Relaxed structures: I4mm BaSrTi2O6(110) [perovskite (100)] on P42/nmc ZrO2(001)

2 cells of BaSrTi2O6(110) on 5 of ZrO2(001), with [001] along [120]; the film is strained by +1.9% and +1.4% in the plane and −0.8% along its normal. The learned potential PET-MAD placed the film on the substrate, for up to three pairs of terminations. DFT then relaxed up to 6 Å on each side of the interface, with the rest of the substrate held and the rest of the film rigid, and the same atoms of each slab alone.

The interface (10 Ba, 130 O, 10 Sr, 20 Ti and 35 Zr atoms), relaxed in r2SCAN+rVV10:
205
Lattice="3.5958 7.1917 0 -7.1917 3.5958 0 0 0 50.4" pbc="T T F"
O -5.412 3.603 6.719
O -1.817 3.603 6.719
O 1.779 3.603 6.719
O -1.817 7.199 6.719
O 1.779 7.199 6.719
Zr -1.815 1.804 7.667
Zr -5.41 5.4 7.667
Zr -1.815 5.4 7.667
Zr 1.781 5.4 7.667
Zr -1.815 8.995 7.667
O -3.612 1.808 8.604
O -0.016 1.808 8.604
O -3.612 5.404 8.604
O -0.016 5.404 8.604
O -3.612 9 8.604
O -5.41 3.605 9.336
O -1.815 3.605 9.336
O 1.781 3.605 9.336
O -1.815 7.201 9.336
O 1.781 7.201 9.336
Zr -3.615 3.597 10.307
Zr -0.019 3.597 10.307
Zr -3.615 7.193 10.307
Zr -0.019 7.193 10.307
Zr 3.577 7.193 10.307
O -0.006 1.799 11.312
O -3.602 5.395 11.312
O -0.006 5.395 11.312
O -3.602 8.991 11.312
O -0.006 8.991 11.312
O -5.395 3.596 11.917
O -1.799 3.596 11.917
O 1.796 3.596 11.917
O -1.8 7.192 11.917
O 1.796 7.192 11.917
Zr -1.798 1.798 12.926
Zr -5.394 5.394 12.926
Zr -1.798 5.394 12.926
Zr 1.798 5.394 12.926
Zr -1.798 8.99 12.926
O -3.596 1.798 13.967
O 0 1.798 13.967
O -3.596 5.394 13.967
O 0 5.394 13.967
O -3.596 8.99 13.967
O -5.394 3.596 14.486
O -1.798 3.596 14.486
O 1.798 3.596 14.486
O -1.798 7.192 14.486
O 1.798 7.192 14.486
Zr 0 0 15.527
Zr -3.596 3.596 15.527
Zr 0 3.596 15.527
Zr -3.596 7.192 15.527
Zr 0 7.192 15.527
O -3.596 1.798 16.568
O 0 1.798 16.568
O -3.596 5.394 16.568
O 0 5.394 16.568
O -3.596 8.99 16.568
O -5.394 3.596 17.086
O -1.798 3.596 17.086
O 1.798 3.596 17.086
O -1.798 7.192 17.086
O 1.798 7.192 17.086
Zr -1.798 1.798 18.127
Zr -5.394 5.394 18.127
Zr -1.798 5.394 18.127
Zr 1.798 5.394 18.127
Zr -1.798 8.99 18.127
O -3.603 5.329 19.128
O -3.605 8.907 19.121
O 0.009 8.976 19.146
O -0.002 1.798 19.206
O 0.01 5.422 19.163
O -1.772 3.607 19.609
O -5.415 3.572 19.701
O -1.806 7.169 19.668
O -5.394 7.181 19.778
O 1.845 7.184 19.854
Zr -3.559 3.63 20.68
Zr -0.046 3.637 20.716
Zr -0.05 7.13 20.698
Zr -3.583 7.315 20.752
Zr 0.06 0.161 20.852
O -3.447 1.724 21.704
O -3.539 5.465 21.673
O -3.413 9.091 21.711
O 0.129 5.378 21.771
O 0.225 1.969 21.888
O -1.848 3.618 22.114
O -5.253 3.659 22.28
O -1.694 7.144 22.272
O -5.104 7.397 22.623
O 2.262 7.309 22.766
Zr -1.612 8.994 23.105
Zr -5.123 5.496 23.236
Zr -1.653 5.286 23.298
Zr -1.901 1.974 23.522
Zr 2.059 5.552 23.673
O -3.687 2.18 24.247
O -3.405 5.175 24.31
O 0.108 6.113 24.266
O -3.171 8.658 24.324
O -1.002 3.626 24.414
O -5.946 5.412 25.028
O -1.619 1.45 25.645
O 2.173 5.812 25.821
Ti -1.318 3.155 26.244
Ti -4.639 4.654 26.168
Ti 0.4 6.382 26.16
O -1.255 7.502 26.23
Ti -2.941 8.242 26.195
O -5.523 3.097 26.305
O -3.935 6.794 26.387
O -2.938 3.822 26.595
O -0.218 4.783 26.61
Ba -0.334 0.292 27.91
Sr -4.015 2.057 28.105
O -0.932 2.843 28.106
O -4.928 5.013 28.06
O 0.67 6.85 28.061
O -2.995 8.539 28.134
Sr 1.539 3.91 28.174
Ba -2.157 5.775 28.214
Ti -1.287 2.96 30.039
O -5.651 3.107 30.039
O -2.922 3.899 29.961
Ti -4.945 4.821 30.046
O -0.219 4.92 29.988
O 2.45 5.774 30.044
Ti 0.514 6.636 30.04
O -2.024 1.28 30.104
O 0.653 2.127 30.143
O -3.86 6.714 30.081
O -1.135 7.557 30.057
Ti -3.115 8.454 30.065
Sr -0.38 0.336 31.993
Ba -3.934 2.157 31.993
O -1.155 3.103 31.993
Ba 1.46 3.955 31.993
O -4.712 4.89 31.993
Sr -2.177 5.73 31.993
O 0.681 6.688 31.993
O -2.953 8.497 31.993
O -2.027 1.311 33.938
O 0.672 2.162 33.946
Ti -1.31 3.034 33.948
Ti -4.905 4.832 33.949
Ti 0.488 6.63 33.949
O -3.825 6.704 33.938
O -1.126 7.556 33.946
Ti -3.108 8.428 33.948
O -5.623 3.109 33.96
O -2.924 3.96 33.952
O -0.23 4.907 33.96
O 2.47 5.758 33.952
Ba -0.338 0.359 35.905
Sr -3.975 2.134 35.905
O -1.117 3.092 35.905
Sr 1.418 3.932 35.905
O -4.75 4.901 35.905
Ba -2.136 5.753 35.905
O 0.643 6.699 35.905
O -2.915 8.486 35.905
O -5.623 3.109 37.85
O -0.229 4.907 37.85
O -2.027 1.311 37.871
O 0.672 2.162 37.864
Ti -1.31 3.034 37.861
O -2.924 3.96 37.858
Ti -4.906 4.832 37.86
O 2.47 5.758 37.858
Ti 0.488 6.63 37.86
O -3.825 6.704 37.871
O -1.126 7.555 37.864
Ti -3.107 8.428 37.861
Sr -0.389 0.344 39.779
Ba -3.935 2.157 39.767
O -1.166 3.093 39.801
Ba 1.459 3.955 39.767
O -4.684 4.897 39.794
Sr -2.186 5.738 39.779
O 0.709 6.695 39.794
O -2.964 8.487 39.801
O 0.634 2.147 41.739
O -1.164 7.541 41.739
O -2.071 1.305 41.801
Ti -1.292 3.038 41.807
O -5.673 3.106 41.753
O -2.958 3.954 41.816
Ti -4.893 4.832 41.806
O -0.279 4.904 41.753
O 2.435 5.752 41.816
Ti 0.501 6.63 41.806
O -3.869 6.699 41.801
Ti -3.09 8.432 41.807
Sr -3.999 2.126 43.394
Sr 1.395 3.924 43.394
Ba -0.354 0.358 43.677
O -1.054 3.109 43.678
O -4.784 4.888 43.683
Ba -2.152 5.752 43.677
O 0.609 6.686 43.683
O -2.852 8.503 43.678

The strained slab of I4mm BaSrTi2O6(110) [perovskite (100)] alone (10 Ba, 60 O, 10 Sr and 20 Ti atoms), relaxed in r2SCAN+rVV10:
100
Lattice="3.5958 7.1917 0 -7.1917 3.5958 0 0 0 30.72" pbc="T T F"
O -2.01 1.355 6.603
O 0.742 2.193 6.599
O -5.567 3.142 6.604
O -2.877 3.953 6.608
O -0.173 4.94 6.603
O 2.518 5.751 6.608
O -3.808 6.749 6.604
O -1.056 7.587 6.6
Ti -1.314 3.031 6.697
Ti -4.901 4.835 6.697
Ti 0.493 6.634 6.697
Ti -3.112 8.424 6.697
Sr -3.958 2.154 8.378
Sr 1.437 3.952 8.376
Ba -0.321 0.366 8.47
O -1.102 3.098 8.535
O -4.737 4.893 8.539
Ba -2.119 5.76 8.47
O 0.657 6.691 8.539
O -2.901 8.492 8.535
O -2.028 1.32 10.503
O 0.675 2.159 10.499
Ti -1.312 3.031 10.509
O -5.635 3.122 10.49
O -2.914 3.967 10.492
Ti -4.911 4.828 10.511
O -0.242 4.92 10.49
O 2.48 5.765 10.493
Ti 0.482 6.626 10.511
O -3.826 6.714 10.503
O -1.123 7.553 10.499
Ti -3.11 8.425 10.509
Sr -0.372 0.338 12.437
Ba -3.926 2.158 12.437
O -1.147 3.104 12.437
Ba 1.467 3.956 12.437
O -4.705 4.892 12.437
Sr -2.17 5.731 12.437
O 0.689 6.69 12.437
O -2.945 8.498 12.437
O -2.02 1.312 14.382
O 0.68 2.163 14.39
Ti -1.302 3.036 14.392
O -5.616 3.11 14.403
O -2.917 3.961 14.396
Ti -4.898 4.833 14.393
O -0.222 4.908 14.403
O 2.477 5.759 14.396
Ti 0.496 6.631 14.393
O -3.817 6.706 14.382
O -1.118 7.557 14.39
Ti -3.1 8.43 14.392
Ba -0.331 0.36 16.348
Sr -3.968 2.135 16.349
O -1.109 3.094 16.349
Sr 1.426 3.933 16.349
O -4.743 4.902 16.348
Ba -2.128 5.754 16.348
O 0.651 6.7 16.348
O -2.907 8.488 16.349
O -2.02 1.312 18.315
O 0.679 2.163 18.307
Ti -1.302 3.036 18.305
O -5.615 3.11 18.294
O -2.916 3.961 18.302
Ti -4.898 4.834 18.304
O -0.222 4.908 18.294
O 2.478 5.759 18.302
Ti 0.496 6.632 18.304
O -3.818 6.706 18.315
O -1.119 7.557 18.307
Ti -3.1 8.429 18.305
Sr -0.381 0.346 20.223
Ba -3.927 2.159 20.211
O -1.158 3.094 20.245
Ba 1.466 3.956 20.211
O -4.677 4.899 20.238
Sr -2.179 5.74 20.223
O 0.717 6.697 20.238
O -2.956 8.488 20.245
O -2.063 1.307 22.245
O 0.641 2.148 22.183
O -5.665 3.107 22.197
Ti -4.886 4.834 22.25
O -0.272 4.905 22.197
Ti 0.508 6.632 22.25
O -3.861 6.701 22.245
O -1.157 7.542 22.183
Ti -1.285 3.04 22.25
O -2.951 3.955 22.26
O 2.443 5.753 22.26
Ti -3.083 8.433 22.25
Sr -3.991 2.127 23.838
Sr 1.402 3.925 23.838
Ba -0.346 0.359 24.12
O -1.047 3.11 24.122
O -4.777 4.89 24.127
Ba -2.144 5.753 24.12
O 0.617 6.688 24.127
O -2.845 8.504 24.122

The interface (10 Ba, 130 O, 10 Sr, 20 Ti and 35 Zr atoms), relaxed in r2SCAN+rVV10:
205
Lattice="3.5958 7.1917 0 -7.1917 3.5958 0 0 0 51.2" pbc="T T F"
O -5.412 3.603 6.702
O -1.817 3.603 6.702
O 1.779 3.603 6.702
O -1.817 7.199 6.702
O 1.779 7.199 6.702
Zr -1.815 1.804 7.649
Zr -5.41 5.4 7.649
Zr -1.815 5.4 7.649
Zr 1.781 5.4 7.649
Zr -1.815 8.995 7.649
O -3.612 1.808 8.586
O -0.016 1.808 8.586
O -3.612 5.404 8.586
O -0.016 5.404 8.586
O -3.612 9 8.586
O -5.41 3.605 9.319
O -1.815 3.605 9.319
O 1.781 3.605 9.319
O -1.815 7.201 9.319
O 1.781 7.201 9.319
Zr -3.615 3.597 10.289
Zr -0.019 3.597 10.289
Zr -3.615 7.193 10.289
Zr -0.019 7.193 10.289
Zr 3.577 7.193 10.289
O -0.006 1.799 11.294
O -3.602 5.395 11.294
O -0.006 5.395 11.294
O -3.602 8.991 11.294
O -0.006 8.991 11.294
O -5.395 3.596 11.899
O -1.799 3.596 11.899
O 1.796 3.596 11.899
O -1.8 7.192 11.899
O 1.796 7.192 11.899
Zr -1.798 1.798 12.908
Zr -5.394 5.394 12.908
Zr -1.798 5.394 12.908
Zr 1.798 5.394 12.908
Zr -1.798 8.99 12.908
O -3.596 1.798 13.949
O 0 1.798 13.949
O -3.596 5.394 13.949
O 0 5.394 13.949
O -3.596 8.99 13.949
O -5.394 3.596 14.468
O -1.798 3.596 14.468
O 1.798 3.596 14.468
O -1.798 7.192 14.468
O 1.798 7.192 14.468
Zr 0 0 15.509
Zr -3.596 3.596 15.509
Zr 0 3.596 15.509
Zr -3.596 7.192 15.509
Zr 0 7.192 15.509
O -3.596 1.798 16.55
O 0 1.798 16.55
O -3.596 5.394 16.55
O 0 5.394 16.55
O -3.596 8.99 16.55
O -5.394 3.596 17.068
O -1.798 3.596 17.068
O 1.798 3.596 17.068
O -1.798 7.192 17.068
O 1.798 7.192 17.068
Zr -1.798 1.798 18.109
Zr -5.394 5.394 18.109
Zr -1.798 5.394 18.109
Zr 1.798 5.394 18.109
Zr -1.798 8.99 18.109
O 0.004 1.838 19.124
O -3.601 5.39 19.121
O 0.004 5.391 19.112
O -3.589 8.982 19.144
O -0.008 8.981 19.122
O -1.801 3.596 19.676
O 1.803 3.605 19.709
O 1.817 7.199 19.693
O -5.402 3.577 19.775
O -1.806 7.2 19.759
Zr -3.57 3.568 20.713
Zr -0.004 3.563 20.707
Zr -3.618 7.224 20.728
Zr 0.031 7.265 20.717
Zr -3.611 10.715 20.766
O 0.042 1.74 21.697
O -3.424 1.83 21.669
O -3.61 5.386 21.709
O -0.063 5.436 21.668
O -3.788 8.96 21.737
O -1.713 3.603 22.305
O 1.703 3.552 22.413
O 1.725 7.21 22.379
O -1.811 7.325 22.532
O -5.402 3.464 22.649
Zr -1.829 5.423 23.201
Zr -1.72 1.827 23.285
Zr -5.335 5.322 23.339
Zr 1.604 5.397 23.276
Zr -1.927 8.879 23.87
O 0.095 1.741 24.34
O -0.172 5.27 24.337
O -3.513 5.487 24.308
O -3.355 1.994 24.353
O -4.03 9.235 24.419
O -1.944 8.292 25.686
Ba -0.153 0.239 26.68
Ba -1.92 5.648 26.73
O -4.763 4.878 26.847
Sr -3.577 1.979 26.886
O -1.022 2.988 26.877
O 0.839 6.625 26.887
Sr 1.505 3.794 27
O -5.513 2.916 28.607
Ti -4.642 4.656 28.633
O 2.68 5.611 28.608
O -3.661 6.667 28.604
Ti -1.03 2.874 28.698
O -2.863 3.898 28.723
Ti 0.689 6.539 28.683
O -1.035 7.477 28.7
O -1.895 1.19 28.797
O 0.74 2.074 28.805
O -0.105 4.802 28.753
Ti -2.855 8.34 28.907
Sr -0.236 0.326 30.719
Ba -3.724 2.07 30.722
O -1.037 3.03 30.748
Ba 1.599 3.836 30.724
O -4.583 4.793 30.718
Sr -1.995 5.524 30.699
O 0.865 6.579 30.73
O -2.821 8.396 30.699
O -1.878 1.21 32.658
O 0.821 2.061 32.666
Ti -1.161 2.934 32.668
O -5.474 3.008 32.679
O -2.775 3.859 32.672
Ti -4.756 4.732 32.669
O -0.08 4.806 32.679
O 2.619 5.657 32.672
Ti 0.638 6.529 32.669
O -3.676 6.604 32.658
O -0.977 7.455 32.666
Ti -2.959 8.328 32.668
Ba -0.189 0.258 34.624
Sr -3.826 2.034 34.625
O -0.968 2.992 34.624
Sr 1.567 3.832 34.625
O -4.601 4.801 34.624
Ba -1.987 5.652 34.624
O 0.792 6.598 34.624
O -2.765 8.386 34.624
O -1.878 1.21 36.591
O 0.821 2.061 36.583
Ti -1.16 2.934 36.581
O -5.474 3.008 36.569
O -2.775 3.859 36.577
Ti -4.757 4.732 36.58
O -0.08 4.806 36.569
O 2.619 5.657 36.577
Ti 0.637 6.53 36.58
O -3.676 6.604 36.591
O -0.977 7.455 36.583
Ti -2.958 8.327 36.581
Sr -0.23 0.236 38.536
Ba -3.785 2.056 38.536
O -1.005 3.002 38.536
Ba 1.609 3.854 38.536
O -4.563 4.79 38.536
Sr -2.028 5.63 38.536
O 0.83 6.588 38.536
O -2.803 8.396 38.536
O -1.878 1.221 40.467
O 0.823 2.058 40.474
Ti -1.172 2.928 40.461
O -5.484 3.022 40.485
O -2.764 3.869 40.477
Ti -4.771 4.725 40.46
O -0.09 4.82 40.485
O 2.63 5.667 40.477
Ti 0.623 6.523 40.46
O -3.676 6.614 40.467
O -0.975 7.452 40.474
Ti -2.97 8.322 40.461
O -0.965 2.994 42.434
O -4.595 4.79 42.431
O 0.798 6.588 42.431
O -2.763 8.388 42.434
Ba -0.186 0.262 42.5
Ba -1.984 5.656 42.5
Sr -3.823 2.05 42.589
Sr 1.571 3.848 42.589
Ti -1.175 2.929 44.278
Ti -4.762 4.733 44.276
Ti 0.632 6.531 44.276
Ti -2.973 8.323 44.278
O -1.867 1.253 44.38
O 0.884 2.091 44.38
O -5.428 3.039 44.377
O -2.738 3.849 44.374
O -0.034 4.837 44.377
O 2.656 5.647 44.374
O -3.665 6.647 44.38
O -0.914 7.485 44.38

The strained slab of I4mm BaSrTi2O6(110) [perovskite (100)] alone (10 Ba, 60 O, 10 Sr and 20 Ti atoms), relaxed in r2SCAN+rVV10:
100
Lattice="3.5958 7.1917 0 -7.1917 3.5958 0 0 0 30.72" pbc="T T F"
Ba -0.13 0.274 6.6
O -0.84 3.026 6.594
O -4.576 4.807 6.589
Ba -1.928 5.667 6.6
O 0.817 6.606 6.589
O -2.637 8.42 6.594
Sr -3.775 2.041 6.873
Sr 1.618 3.839 6.873
O -1.855 1.22 8.478
O 0.848 2.064 8.538
O -5.462 3.022 8.523
Ti -1.069 2.956 8.471
O -2.744 3.872 8.463
Ti -4.671 4.75 8.471
O -0.068 4.82 8.523
O 2.649 5.67 8.463
Ti 0.723 6.548 8.471
O -3.653 6.614 8.477
O -0.951 7.458 8.538
Ti -2.867 8.35 8.47
Sr -0.168 0.261 10.495
Ba -3.714 2.075 10.509
O -0.952 3.011 10.469
Ba 1.68 3.873 10.509
O -4.475 4.813 10.477
Sr -1.966 5.656 10.495
O 0.919 6.611 10.477
O -2.75 8.405 10.469
O -1.812 1.228 12.404
O 0.887 2.079 12.412
O -5.409 3.026 12.426
Ti -1.095 2.951 12.415
O -2.709 3.877 12.418
Ti -4.691 4.749 12.416
O -0.015 4.824 12.426
O 2.684 5.674 12.418
Ti 0.703 6.547 12.416
O -3.61 6.621 12.404
O -0.911 7.472 12.412
Ti -2.893 8.345 12.415
Ba -0.123 0.276 14.371
Sr -3.761 2.051 14.371
O -0.902 3.009 14.371
Sr 1.633 3.849 14.371
O -4.536 4.818 14.371
Ba -1.921 5.669 14.371
O 0.858 6.616 14.371
O -2.7 8.403 14.371
O -1.813 1.228 16.338
O 0.887 2.079 16.33
O -5.408 3.026 16.316
Ti -1.095 2.951 16.327
O -2.709 3.877 16.324
Ti -4.691 4.749 16.326
O -0.015 4.823 16.316
O 2.685 5.675 16.324
Ti 0.703 6.547 16.326
O -3.611 6.621 16.338
O -0.911 7.472 16.33
Ti -2.893 8.345 16.327
Sr -0.165 0.253 18.283
Ba -3.719 2.074 18.283
O -0.94 3.02 18.283
Ba 1.675 3.871 18.283
O -4.498 4.807 18.283
Sr -1.963 5.647 18.283
O 0.896 6.605 18.283
O -2.738 8.414 18.283
O -1.812 1.238 20.214
O 0.889 2.075 20.221
Ti -1.107 2.946 20.208
O -5.418 3.039 20.232
O -2.698 3.886 20.224
Ti -4.705 4.742 20.207
O -0.024 4.837 20.232
O 2.696 5.684 20.224
Ti 0.688 6.54 20.207
O -3.61 6.632 20.214
O -0.909 7.469 20.221
Ti -2.904 8.339 20.208
Ba -0.121 0.279 22.247
O -0.899 3.011 22.181
O -4.53 4.808 22.178
Ba -1.919 5.673 22.247
O 0.864 6.606 22.178
O -2.697 8.405 22.181
Sr -3.758 2.068 22.336
Sr 1.636 3.865 22.336
Ti -1.11 2.947 24.025
Ti -4.696 4.75 24.022
Ti 0.697 6.548 24.022
Ti -2.908 8.34 24.025
O -1.802 1.271 24.127
O 0.95 2.108 24.127
O -5.362 3.056 24.124
O -2.672 3.866 24.121
O 0.032 4.854 24.124
O 2.722 5.664 24.121
O -3.6 6.665 24.127
O -0.848 7.502 24.127
